Relaxed point defects in NaBiS2 (Fd-3m)

Each is one defect in a periodic cell, named by the atoms that it adds and removes. Nearby atoms may have rearranged, and its site needn't be the most stable one. Unless it was free, the lattice is the bulk crystal's, which may come from another functional.

One Bi vacancy (Bi15Na16S32, net moment 1 μB), relaxed in r2SCAN+rVV10:
63
Lattice="0 11.4446 0 -11.4446 0 0 -11.4446 11.4446 11.4446" pbc="T T T"
Na -11.401 0.038 0.023
Bi -5.77 0.046 0.011
Na -8.578 2.871 0.011
S -11.39 8.594 0.039
Bi -8.623 8.557 0.023
S -8.52 11.423 0
S -2.838 0.072 0.059
S -5.814 5.644 2.729
Na -2.976 5.779 2.74
S -11.549 5.785 2.826
Na -5.716 8.521 2.796
S -5.669 11.402 2.816
Bi -2.866 11.453 2.838
Na -11.45 2.886 2.887
S -2.913 2.893 2.878
S -8.604 8.536 2.86
S -14.275 8.647 2.867
Bi -11.433 8.553 2.851
S -11.464 11.437 2.922
Na -8.566 11.44 2.888
S -8.56 14.33 2.907
Bi -5.729 14.372 2.944
Bi -8.506 5.697 2.962
S -16.421 6.383 5.715
S -17.091 8.301 5.687
Bi -14.246 8.648 5.731
S -11.524 8.565 5.709
S -14.296 11.29 5.732
Bi -11.352 11.484 5.731
Na -5.728 11.523 5.716
S -5.753 14.295 5.655
Bi -8.434 14.428 5.72
Na -11.289 17.135 5.718
S -8.57 17.087 5.656
Na -8.609 8.484 5.756
S -8.615 11.369 5.778
Na -14.373 14.131 5.766
S -11.515 14.251 5.78
S -14.345 8.547 8.546
Na -17.179 14.333 8.534
Na -8.563 17.157 8.534
S -17.205 11.393 8.596
Na -14.307 11.435 8.615
S -11.406 11.464 8.567
Bi -8.576 11.454 8.567
S -14.298 14.319 8.64
Bi -11.442 14.328 8.563
S -8.611 14.273 8.555
S -11.475 17.116 8.595
S -20.004 20.038 8.644
Na -11.449 20.015 8.598
S -17.123 17.22 8.681
Bi -14.448 17.182 8.655
Bi -17.213 19.976 8.705
S -14.337 17.192 11.25
S -17.131 14.227 11.428
Bi -14.333 14.273 11.441
S -11.476 14.371 11.44
Bi -22.836 17.136 11.421
Na -17.238 17.12 11.431
S -20.123 17.201 11.43
S -17.171 20.022 11.366
Na -14.28 20.073 11.425
